Relaxed structures from a DFT study of MoOCl4 adsorbed on TiN(111), with a full layer of O in the places of the next N

They can include metastable forms and reference structures, such as a clean host or a free molecule. Learned potentials proposed many of the starting structures, and made any amorphous part.

A slab (Cl4MoN36O25Ti48), relaxed in r2SCAN+rVV10 with the first 48 atoms held:
114
Lattice="10.3475 0 0 -5.1737 8.9612 0 0 0 30" pbc="T T F"
O 1.725 0 5
O 6.898 0 5
O -0.862 1.494 5
O 4.311 1.494 5
O 1.725 2.987 5
O 6.898 2.987 5
O -0.862 4.481 5
O 4.311 4.481 5
O -3.449 5.974 5
O 1.725 5.974 5
O -0.862 7.468 5
O 4.311 7.468 5
Ti 3.449 0 5.95
Ti 8.623 0 5.95
Ti 0.862 1.494 5.95
Ti 6.036 1.494 5.95
Ti -1.725 2.987 5.95
Ti 3.449 2.987 5.95
Ti 0.862 4.481 5.95
Ti 6.036 4.481 5.95
Ti -1.725 5.974 5.95
Ti 3.449 5.974 5.95
Ti -4.311 7.468 5.95
Ti 0.862 7.468 5.95
N 0 0 7.17
N 5.174 0 7.17
N 2.587 1.494 7.17
N 7.761 1.494 7.17
N 0 2.987 7.17
N 5.174 2.987 7.17
N -2.587 4.481 7.17
N 2.587 4.481 7.17
N 0 5.974 7.17
N 5.174 5.974 7.17
N -2.587 7.468 7.17
N 2.587 7.468 7.17
Ti 1.725 0 8.389
Ti 6.898 0 8.389
Ti -0.862 1.494 8.389
Ti 4.311 1.494 8.389
Ti 1.725 2.987 8.389
Ti 6.898 2.987 8.389
Ti -0.862 4.481 8.389
Ti 4.311 4.481 8.389
Ti -3.449 5.974 8.389
Ti 1.725 5.974 8.389
Ti -0.862 7.468 8.389
Ti 4.311 7.468 8.389
N 8.625 0.003 9.615
N 0.872 1.48 9.601
N 6.047 1.512 9.6
N -1.725 2.997 9.611
N 3.451 2.99 9.615
N 0.858 4.489 9.61
N 6.044 4.485 9.612
N -1.724 5.976 9.603
N 3.433 5.976 9.602
N -4.302 7.468 9.611
N 0.856 7.463 9.612
N -1.725 8.953 9.612
Ti 5.197 0.041 10.762
Ti 2.594 1.474 10.82
Ti 7.767 1.523 10.821
Ti 0.024 2.958 10.764
Ti 5.196 3.006 10.823
Ti 2.567 4.492 10.822
Ti 5.136 5.98 10.765
Ti 2.567 7.466 10.819
Ti -5.153 8.951 10.825
Ti -2.56 4.527 10.875
Ti -0.046 5.981 10.868
Ti -2.559 7.432 10.872
N 6.9 0.012 12.05
N -0.824 4.423 11.997
N 6.831 5.978 12.001
N -0.826 7.532 11.997
N -0.854 1.49 12.055
N 4.321 1.501 12.051
N 1.728 2.981 12.054
N 6.904 2.997 12.061
N 4.305 4.486 12.055
N 1.719 5.977 12.059
N 4.304 7.468 12.055
N -3.445 8.959 12.06
Ti -1.713 3.076 13.246
Ti -1.713 8.888 13.244
Ti 0.865 1.524 13.32
Ti 6.033 1.486 13.325
Ti 0.783 4.536 13.256
Ti 6.117 4.536 13.254
Ti 3.476 5.99 13.323
Ti -4.227 7.429 13.255
Ti 0.785 7.433 13.251
Ti 8.637 0.008 13.393
Ti 3.452 3.005 13.393
O 5.179 0.005 14.217
O 10.34 0.003 14.206
O 2.596 1.509 14.204
O 7.766 1.483 14.205
O 0.003 2.992 14.218
O 5.164 2.986 14.205
O 2.591 4.476 14.205
O 5.172 5.976 14.212
O 2.592 7.482 14.203
O -2.569 4.497 14.304
O -0.027 5.98 14.285
O -2.568 7.46 14.304
Ti -1.74 5.981 15.267
O 6.8 5.979 16.52
Cl -0.828 4.385 16.919
Cl -0.825 7.584 16.913
Mo -2.397 5.992 17.788
Cl -3.002 7.657 19.22
Cl 7.379 4.341 19.251

A slab (Cl4MoN36O25Ti48), relaxed in r2SCAN+rVV10 with the first 48 atoms held:
114
Lattice="10.3475 0 0 -5.1737 8.9612 0 0 0 30" pbc="T T F"
O 1.725 0 5
O 6.898 0 5
O -0.862 1.494 5
O 4.311 1.494 5
O 1.725 2.987 5
O 6.898 2.987 5
O -0.862 4.481 5
O 4.311 4.481 5
O -3.449 5.974 5
O 1.725 5.974 5
O -0.862 7.468 5
O 4.311 7.468 5
Ti 3.449 0 5.95
Ti 8.623 0 5.95
Ti 0.862 1.494 5.95
Ti 6.036 1.494 5.95
Ti -1.725 2.987 5.95
Ti 3.449 2.987 5.95
Ti 0.862 4.481 5.95
Ti 6.036 4.481 5.95
Ti -1.725 5.974 5.95
Ti 3.449 5.974 5.95
Ti -4.311 7.468 5.95
Ti 0.862 7.468 5.95
N 0 0 7.17
N 5.174 0 7.17
N 2.587 1.494 7.17
N 7.761 1.494 7.17
N 0 2.987 7.17
N 5.174 2.987 7.17
N -2.587 4.481 7.17
N 2.587 4.481 7.17
N 0 5.974 7.17
N 5.174 5.974 7.17
N -2.587 7.468 7.17
N 2.587 7.468 7.17
Ti 1.725 0 8.389
Ti 6.898 0 8.389
Ti -0.862 1.494 8.389
Ti 4.311 1.494 8.389
Ti 1.725 2.987 8.389
Ti 6.898 2.987 8.389
Ti -0.862 4.481 8.389
Ti 4.311 4.481 8.389
Ti -3.449 5.974 8.389
Ti 1.725 5.974 8.389
Ti -0.862 7.468 8.389
Ti 4.311 7.468 8.389
N 8.625 0.002 9.618
N 0.871 1.481 9.598
N 6.045 1.51 9.596
N -1.725 2.995 9.613
N 3.45 2.99 9.618
N 0.861 4.487 9.612
N 6.043 4.484 9.613
N -1.724 5.975 9.601
N 3.434 5.975 9.598
N -4.305 7.469 9.612
N 0.858 7.463 9.614
N -1.726 8.955 9.614
Ti 5.198 0.042 10.767
Ti 2.582 1.471 10.824
Ti 7.753 1.522 10.827
Ti 0.023 2.953 10.773
Ti 5.202 2.995 10.827
Ti 2.573 4.501 10.835
Ti 5.133 5.977 10.773
Ti 2.569 7.452 10.824
Ti -5.149 8.959 10.835
Ti -2.558 4.531 10.876
Ti -0.051 5.979 10.871
Ti -2.557 7.426 10.871
N -0.829 4.43 12.003
N 6.838 5.978 12.003
N -0.827 7.529 11.997
N 1.729 0.001 12.061
N 6.897 0.013 12.054
N -0.852 1.49 12.06
N 4.324 1.499 12.055
N 1.724 2.98 12.063
N 6.899 2.989 12.059
N 4.303 4.487 12.06
N 1.724 5.978 12.061
N 4.305 7.464 12.063
Ti -1.703 3.037 13.208
Ti 0.798 4.52 13.229
Ti 6.068 4.524 13.208
Ti -4.245 7.432 13.229
Ti 0.808 7.456 13.221
Ti -1.707 8.908 13.221
Ti 8.645 0.008 13.365
Ti 0.869 1.528 13.361
Ti 6.033 1.488 13.38
Ti 3.445 3.01 13.365
Ti 3.476 5.997 13.362
O 0.001 0.003 14.214
O 5.176 0.005 14.232
O 2.594 1.502 14.213
O 7.758 1.481 14.214
O -0.002 2.989 14.229
O 5.164 2.978 14.214
O 2.589 4.482 14.214
O 5.177 5.973 14.229
O 2.591 7.478 14.213
O -2.569 4.511 14.331
O -0.053 6.001 14.315
O -2.537 7.436 14.315
Ti -1.749 5.931 15.097
O 6.966 3.092 16.923
Cl -0.581 4.859 16.967
Cl -3.267 6.402 16.965
Mo 7.615 4.225 17.93
Cl -1.503 3.085 19.472
Cl 6.005 4.712 19.467

A slab (Cl4MoN36O25Ti48), relaxed in r2SCAN+rVV10 with the first 48 atoms held:
114
Lattice="10.3475 0 0 -5.1737 8.9612 0 0 0 30" pbc="T T F"
O 1.725 0 5
O 6.898 0 5
O -0.862 1.494 5
O 4.311 1.494 5
O 1.725 2.987 5
O 6.898 2.987 5
O -0.862 4.481 5
O 4.311 4.481 5
O -3.449 5.974 5
O 1.725 5.974 5
O -0.862 7.468 5
O 4.311 7.468 5
Ti 3.449 0 5.95
Ti 8.623 0 5.95
Ti 0.862 1.494 5.95
Ti 6.036 1.494 5.95
Ti -1.725 2.987 5.95
Ti 3.449 2.987 5.95
Ti 0.862 4.481 5.95
Ti 6.036 4.481 5.95
Ti -1.725 5.974 5.95
Ti 3.449 5.974 5.95
Ti -4.311 7.468 5.95
Ti 0.862 7.468 5.95
N 0 0 7.17
N 5.174 0 7.17
N 2.587 1.494 7.17
N 7.761 1.494 7.17
N 0 2.987 7.17
N 5.174 2.987 7.17
N -2.587 4.481 7.17
N 2.587 4.481 7.17
N 0 5.974 7.17
N 5.174 5.974 7.17
N -2.587 7.468 7.17
N 2.587 7.468 7.17
Ti 1.725 0 8.389
Ti 6.898 0 8.389
Ti -0.862 1.494 8.389
Ti 4.311 1.494 8.389
Ti 1.725 2.987 8.389
Ti 6.898 2.987 8.389
Ti -0.862 4.481 8.389
Ti 4.311 4.481 8.389
Ti -3.449 5.974 8.389
Ti 1.725 5.974 8.389
Ti -0.862 7.468 8.389
Ti 4.311 7.468 8.389
N 8.629 0.002 9.613
N 0.861 1.487 9.613
N 6.038 1.495 9.618
N -1.715 2.974 9.598
N 3.458 3.003 9.595
N 0.863 4.484 9.618
N 6.036 4.489 9.613
N -1.726 5.981 9.613
N 3.456 5.979 9.613
N -4.311 7.469 9.601
N 0.847 7.469 9.599
N -1.729 8.956 9.613
Ti 2.611 1.535 10.765
Ti 7.785 1.492 10.836
Ti -0.003 2.965 10.823
Ti 5.167 3.017 10.824
Ti -2.563 4.447 10.771
Ti 2.615 4.489 10.826
Ti -0.013 5.993 10.836
Ti 2.546 7.472 10.774
Ti -0.018 8.947 10.823
Ti 5.202 6.024 10.875
Ti -2.637 7.472 10.87
Ti -5.145 8.921 10.872
N 1.761 0.064 11.996
N -3.414 5.921 12.001
N 4.253 7.473 12.005
N -0.859 1.495 12.062
N 4.31 1.505 12.053
N 1.736 2.995 12.053
N 6.909 2.982 12.058
N -0.863 4.474 12.063
N 4.314 4.482 12.056
N 1.716 5.98 12.06
N -0.866 7.471 12.062
N 1.718 8.957 12.064
Ti 0.88 1.444 13.221
Ti 6.059 4.525 13.207
Ti -1.795 6.018 13.238
Ti 3.482 6.018 13.203
Ti -1.788 8.944 13.229
Ti 3.518 8.927 13.235
Ti 6.057 1.498 13.364
Ti -1.716 3.021 13.36
Ti 3.445 2.98 13.367
Ti 0.861 4.508 13.37
Ti 0.889 7.492 13.362
O 5.174 0.011 14.213
O 2.59 1.498 14.23
O 7.758 1.499 14.213
O 0.009 3.001 14.213
O 5.17 2.972 14.211
O -2.589 4.484 14.23
O 2.581 4.472 14.216
O 0 5.976 14.214
O 2.587 7.465 14.227
O 5.196 5.986 14.329
O -2.656 7.489 14.302
O -5.121 8.954 14.319
Ti 5.978 7.427 15.101
O 4.445 7.646 16.476
Cl -3.332 6.704 17.109
Cl 4.745 4.247 17.307
Mo 4.484 6.444 17.724
Cl 2.258 6.29 18.101
Cl 5.013 7.11 19.801

A slab (Cl4MoN36O25Ti48, net moment 1 μB), relaxed in r2SCAN+rVV10 with the first 48 atoms held:
114
Lattice="10.3475 0 0 -5.1737 8.9612 0 0 0 30" pbc="T T F"
O 1.725 0 5
O 6.898 0 5
O -0.862 1.494 5
O 4.311 1.494 5
O 1.725 2.987 5
O 6.898 2.987 5
O -0.862 4.481 5
O 4.311 4.481 5
O -3.449 5.974 5
O 1.725 5.974 5
O -0.862 7.468 5
O 4.311 7.468 5
Ti 3.449 0 5.95
Ti 8.623 0 5.95
Ti 0.862 1.494 5.95
Ti 6.036 1.494 5.95
Ti -1.725 2.987 5.95
Ti 3.449 2.987 5.95
Ti 0.862 4.481 5.95
Ti 6.036 4.481 5.95
Ti -1.725 5.974 5.95
Ti 3.449 5.974 5.95
Ti -4.311 7.468 5.95
Ti 0.862 7.468 5.95
N 0 0 7.17
N 5.174 0 7.17
N 2.587 1.494 7.17
N 7.761 1.494 7.17
N 0 2.987 7.17
N 5.174 2.987 7.17
N -2.587 4.481 7.17
N 2.587 4.481 7.17
N 0 5.974 7.17
N 5.174 5.974 7.17
N -2.587 7.468 7.17
N 2.587 7.468 7.17
Ti 1.725 0 8.389
Ti 6.898 0 8.389
Ti -0.862 1.494 8.389
Ti 4.311 1.494 8.389
Ti 1.725 2.987 8.389
Ti 6.898 2.987 8.389
Ti -0.862 4.481 8.389
Ti 4.311 4.481 8.389
Ti -3.449 5.974 8.389
Ti 1.725 5.974 8.389
Ti -0.862 7.468 8.389
Ti 4.311 7.468 8.389
N 3.435 0.002 9.597
N 8.623 0.003 9.601
N 0.859 1.49 9.614
N 6.043 1.494 9.613
N 3.451 2.989 9.618
N 8.622 2.981 9.614
N 0.871 4.496 9.597
N 6.044 4.469 9.596
N -1.723 5.978 9.619
N 3.448 5.981 9.613
N -4.313 7.475 9.612
N 0.868 7.47 9.613
Ti 5.133 0.004 10.774
Ti 2.573 1.478 10.829
Ti 0.023 3.028 10.772
Ti 5.2 2.988 10.831
Ti 2.58 4.511 10.826
Ti 7.753 4.46 10.824
Ti 5.197 5.941 10.767
Ti 0.027 5.982 10.831
Ti -2.602 7.491 10.831
Ti 10.296 0.007 10.871
Ti 7.791 1.452 10.874
Ti 2.615 7.518 10.875
N 6.841 0.005 12.006
N -0.833 1.547 12.008
N 4.348 7.413 11.997
N 1.725 0.002 12.06
N 4.303 1.492 12.062
N 1.723 3 12.058
N 6.899 2.992 12.057
N -0.851 4.489 12.056
N 4.322 4.479 12.057
N 1.728 5.979 12.061
N 6.899 5.967 12.059
N -0.869 7.476 12.062
Ti 0.804 1.478 13.22
Ti 6.067 1.464 13.208
Ti -1.7 2.955 13.204
Ti 3.468 6.038 13.216
Ti 0.918 7.518 13.22
Ti 5.982 7.495 13.22
Ti 3.474 0.013 13.369
Ti 3.458 2.991 13.363
Ti 0.863 4.473 13.377
Ti 6.038 4.511 13.372
Ti -1.715 5.994 13.363
O 5.174 0.003 14.228
O 2.59 1.5 14.215
O 0.003 2.995 14.225
O 5.169 3 14.208
O -2.587 4.495 14.207
O 2.588 4.474 14.217
O -0.003 5.971 14.217
O 5.173 5.978 14.232
O -2.583 7.466 14.215
O 2.634 7.505 14.32
O 5.126 8.943 14.324
O 7.771 1.483 14.363
Ti 8.604 0.043 15.07
Cl -0.646 1.211 16.946
Cl 1.884 8.607 16.947
Cl 5.348 2.346 17.485
Cl -2.193 4.01 17.484
Mo 7.539 1.85 17.911
O 7.679 1.616 19.533

A slab (Cl4MoN36O25Ti48, net moment 1 μB), relaxed in rev-vdW-DF2 with the first 48 atoms held:
114
Lattice="10.362 0 0 -5.181 8.9737 0 0 0 30.042" pbc="T T F"
O 1.727 0 5.007
O 6.908 0 5.007
O -0.863 1.496 5.007
O 4.317 1.496 5.007
O 1.727 2.991 5.007
O 6.908 2.991 5.007
O -0.863 4.487 5.007
O 4.317 4.487 5.007
O -3.454 5.982 5.007
O 1.727 5.982 5.007
O -0.863 7.479 5.007
O 4.317 7.479 5.007
Ti 3.454 0 5.958
Ti 8.635 0 5.958
Ti 0.863 1.496 5.958
Ti 6.045 1.496 5.958
Ti -1.727 2.991 5.958
Ti 3.454 2.991 5.958
Ti 0.863 4.487 5.958
Ti 6.045 4.487 5.958
Ti -1.727 5.982 5.958
Ti 3.454 5.982 5.958
Ti -4.317 7.479 5.958
Ti 0.863 7.479 5.958
N 0 0 7.18
N 5.181 0 7.18
N 2.591 1.496 7.18
N 7.772 1.496 7.18
N 0 2.991 7.18
N 5.181 2.991 7.18
N -2.591 4.487 7.18
N 2.591 4.487 7.18
N 0 5.982 7.18
N 5.181 5.982 7.18
N -2.591 7.479 7.18
N 2.591 7.479 7.18
Ti 1.727 0 8.401
Ti 6.908 0 8.401
Ti -0.863 1.496 8.401
Ti 4.317 1.496 8.401
Ti 1.727 2.991 8.401
Ti 6.908 2.991 8.401
Ti -0.863 4.487 8.401
Ti 4.317 4.487 8.401
Ti -3.454 5.982 8.401
Ti 1.727 5.982 8.401
Ti -0.863 7.479 8.401
Ti 4.317 7.479 8.401
N 3.44 0.002 9.61
N 8.635 0.003 9.615
N 0.861 1.492 9.627
N 6.051 1.496 9.625
N 3.455 2.994 9.631
N 8.634 2.986 9.626
N 0.872 4.503 9.61
N 6.053 4.475 9.608
N -1.725 5.986 9.631
N 3.453 5.99 9.626
N -4.319 7.485 9.625
N 0.87 7.481 9.626
Ti 5.142 0.004 10.791
Ti 2.579 1.483 10.843
Ti 0.023 3.031 10.788
Ti 5.205 2.993 10.845
Ti 2.584 4.515 10.842
Ti 7.765 4.469 10.838
Ti 0.025 5.99 10.847
Ti 5.203 5.95 10.786
Ti -2.603 7.499 10.845
Ti 10.315 0.006 10.881
Ti 7.799 1.458 10.884
Ti 2.617 7.526 10.886
N 6.857 0.005 12.025
N -0.836 1.545 12.024
N 4.35 7.428 12.017
N 1.728 0.002 12.074
N 4.31 1.495 12.076
N 1.725 3.003 12.073
N 6.908 2.997 12.071
N -0.853 4.495 12.071
N 4.326 4.486 12.073
N 1.73 5.987 12.077
N 6.909 5.977 12.074
N -0.868 7.486 12.078
Ti 0.807 1.483 13.237
Ti 6.073 1.466 13.225
Ti -1.7 2.963 13.22
Ti 3.474 6.044 13.237
Ti 0.915 7.529 13.238
Ti 5.991 7.503 13.239
Ti 3.476 0.012 13.382
Ti 3.464 2.995 13.378
Ti 0.866 4.482 13.39
Ti 6.048 4.514 13.383
Ti -1.719 6.001 13.38
O 2.591 1.501 14.242
O 0.002 2.997 14.25
O 5.178 3.002 14.237
O -2.591 4.497 14.237
O 2.592 4.482 14.245
O -0.002 5.979 14.246
O -2.588 7.477 14.243
O 5.184 0.004 14.253
O 5.18 5.988 14.258
O 5.134 8.957 14.342
O 7.786 1.488 14.384
O 2.633 7.514 14.352
Ti 8.614 0.044 15.103
Cl -0.595 1.157 16.989
Cl 1.875 8.691 16.995
Cl 5.479 2.499 17.569
Cl -1.987 4.024 17.579
Mo 7.646 1.89 17.983
O 7.781 1.629 19.615

A slab (Cl4MoN36O25Ti48, net moment 1 μB), relaxed in vdW-DF2 with the first 48 atoms held:
114
Lattice="10.6041 0 0 -5.3021 9.1834 0 0 0 30.744" pbc="T T F"
O 1.768 0 5.124
O 7.069 0 5.124
O -0.883 1.531 5.124
O 4.418 1.531 5.124
O 1.768 3.061 5.124
O 7.069 3.061 5.124
O -0.883 4.592 5.124
O 4.418 4.592 5.124
O -3.535 6.122 5.124
O 1.768 6.122 5.124
O -0.883 7.653 5.124
O 4.418 7.653 5.124
Ti 3.534 0 6.098
Ti 8.837 0 6.098
Ti 0.883 1.531 6.098
Ti 6.186 1.531 6.098
Ti -1.768 3.061 6.098
Ti 3.534 3.061 6.098
Ti 0.883 4.592 6.098
Ti 6.186 4.592 6.098
Ti -1.768 6.122 6.098
Ti 3.534 6.122 6.098
Ti -4.418 7.653 6.098
Ti 0.883 7.653 6.098
N 0 0 7.348
N 5.302 0 7.348
N 2.651 1.531 7.348
N 7.953 1.531 7.348
N 0 3.061 7.348
N 5.302 3.061 7.348
N -2.651 4.592 7.348
N 2.651 4.592 7.348
N 0 6.122 7.348
N 5.302 6.122 7.348
N -2.651 7.653 7.348
N 2.651 7.653 7.348
Ti 1.768 0 8.597
Ti 7.069 0 8.597
Ti -0.883 1.531 8.597
Ti 4.418 1.531 8.597
Ti 1.768 3.061 8.597
Ti 7.069 3.061 8.597
Ti -0.883 4.592 8.597
Ti 4.418 4.592 8.597
Ti -3.535 6.122 8.597
Ti 1.768 6.122 8.597
Ti -0.883 7.653 8.597
Ti 4.418 7.653 8.597
N 3.52 0.002 9.829
N 8.837 0.002 9.832
N 6.189 1.53 9.849
N 0.892 4.607 9.828
N 6.194 4.581 9.827
N 3.535 6.127 9.85
N -4.42 7.657 9.849
N 0.882 1.528 9.851
N 3.535 3.063 9.859
N 8.837 3.057 9.85
N -1.767 6.125 9.859
N 0.886 7.655 9.85
Ti 5.243 0.002 11.049
Ti 0.032 3.117 11.049
Ti 5.332 6.072 11.046
Ti 10.535 0.005 11.145
Ti 2.638 1.503 11.098
Ti 7.992 1.471 11.146
Ti 5.338 3.07 11.097
Ti 2.632 4.625 11.096
Ti 7.933 4.564 11.091
Ti 0.033 6.12 11.1
Ti -2.665 7.687 11.1
Ti 2.688 7.719 11.148
N 7.004 0.003 12.289
N -0.849 1.59 12.29
N 7.071 3.063 12.348
N -0.869 4.598 12.348
N 4.458 7.592 12.283
N 1.764 0.002 12.355
N 4.408 1.522 12.354
N 1.762 3.078 12.351
N 4.433 4.591 12.35
N 1.772 6.129 12.356
N 7.065 6.11 12.353
N -0.892 7.666 12.354
Ti 0.817 1.503 13.534
Ti 6.228 1.501 13.518
Ti 8.855 3.019 13.515
Ti 3.545 6.202 13.536
Ti 0.953 7.703 13.535
Ti 6.121 7.694 13.539
Ti 3.546 3.067 13.639
Ti -1.759 6.139 13.639
Ti 3.56 0.011 13.796
Ti 0.883 4.579 13.801
Ti 6.185 4.626 13.798
O 5.305 3.083 14.547
O 7.942 4.603 14.548
O 5.298 0.004 14.57
O 2.66 1.528 14.552
O 0.004 3.073 14.568
O 2.643 4.587 14.555
O 0.002 6.111 14.553
O 5.304 6.123 14.579
O -2.641 7.66 14.551
O 7.973 1.501 14.693
O 2.706 7.705 14.664
O 5.237 9.166 14.668
Ti 8.815 0.047 15.45
Cl -0.68 1.259 17.377
Cl 1.92 8.845 17.379
Cl 5.474 2.426 17.96
Cl -2.257 4.125 17.959
Mo 7.713 1.919 18.399
O 7.861 1.672 20.053

A slab (N36O24Ti48), relaxed in vdW-DF2 with the first 48 atoms held:
108
Lattice="10.6041 0 0 -5.3021 9.1834 0 0 0 30.744" pbc="T T F"
O 1.768 0 5.124
O 7.069 0 5.124
O -0.883 1.531 5.124
O 4.418 1.531 5.124
O 1.768 3.061 5.124
O 7.069 3.061 5.124
O -0.883 4.592 5.124
O 4.418 4.592 5.124
O -3.535 6.122 5.124
O 1.768 6.122 5.124
O -0.883 7.653 5.124
O 4.418 7.653 5.124
Ti 3.534 0 6.098
Ti 8.837 0 6.098
Ti 0.883 1.531 6.098
Ti 6.186 1.531 6.098
Ti -1.768 3.061 6.098
Ti 3.534 3.061 6.098
Ti 0.883 4.592 6.098
Ti 6.186 4.592 6.098
Ti -1.768 6.122 6.098
Ti 3.534 6.122 6.098
Ti -4.418 7.653 6.098
Ti 0.883 7.653 6.098
N 0 0 7.348
N 5.302 0 7.348
N 2.651 1.531 7.348
N 7.953 1.531 7.348
N 0 3.061 7.348
N 5.302 3.061 7.348
N -2.651 4.592 7.348
N 2.651 4.592 7.348
N 0 6.122 7.348
N 5.302 6.122 7.348
N -2.651 7.653 7.348
N 2.651 7.653 7.348
Ti 1.768 0 8.597
Ti 7.069 0 8.597
Ti -0.883 1.531 8.597
Ti 4.418 1.531 8.597
Ti 1.768 3.061 8.597
Ti 7.069 3.061 8.597
Ti -0.883 4.592 8.597
Ti 4.418 4.592 8.597
Ti -3.535 6.122 8.597
Ti 1.768 6.122 8.597
Ti -0.883 7.653 8.597
Ti 4.418 7.653 8.597
N 3.522 0.002 9.828
N 8.837 0.001 9.836
N 0.891 4.604 9.828
N 6.193 4.582 9.829
N 0.88 1.528 9.852
N 6.19 1.531 9.851
N 3.536 3.063 9.858
N 8.836 3.057 9.852
N -1.767 6.124 9.858
N 3.535 6.128 9.851
N -4.421 7.657 9.851
N 0.888 7.656 9.851
Ti 5.248 0.001 11.055
Ti 2.64 1.503 11.091
Ti 7.989 1.475 11.15
Ti 0.03 3.114 11.055
Ti 5.334 3.071 11.097
Ti 2.63 4.619 11.091
Ti 7.934 4.569 11.09
Ti 0.032 6.119 11.092
Ti 5.329 6.076 11.054
Ti -2.66 7.686 11.096
Ti 10.538 0.004 11.15
Ti 2.686 7.716 11.154
N 1.774 0.002 12.349
N 7.016 0.003 12.306
N -0.856 1.579 12.306
N 1.763 3.075 12.347
N -0.87 4.595 12.347
N 4.432 4.593 12.349
N 4.447 7.608 12.306
N -0.891 7.665 12.349
N 4.411 1.522 12.352
N 7.068 3.068 12.35
N 1.766 6.12 12.35
N 7.064 6.111 12.352
Ti 0.84 1.522 13.526
Ti 6.228 1.504 13.527
Ti 8.852 3.019 13.525
Ti 3.549 6.175 13.526
Ti 0.922 7.691 13.527
Ti 6.141 7.677 13.527
Ti 3.547 3.069 13.625
Ti -1.762 6.138 13.626
Ti 3.556 0.014 13.785
Ti 0.882 4.584 13.789
Ti 6.189 4.617 13.79
O 5.294 0.001 14.58
O 2.67 1.528 14.556
O 0.007 3.074 14.578
O 5.3 3.085 14.556
O 2.637 4.578 14.558
O 7.942 4.607 14.557
O -0.004 6.102 14.558
O 5.307 6.116 14.581
O -2.631 7.662 14.554
O 0.038 0.003 14.732
O 7.938 1.563 14.731
O 2.636 7.626 14.73
Ti 8.84 0.003 15.143
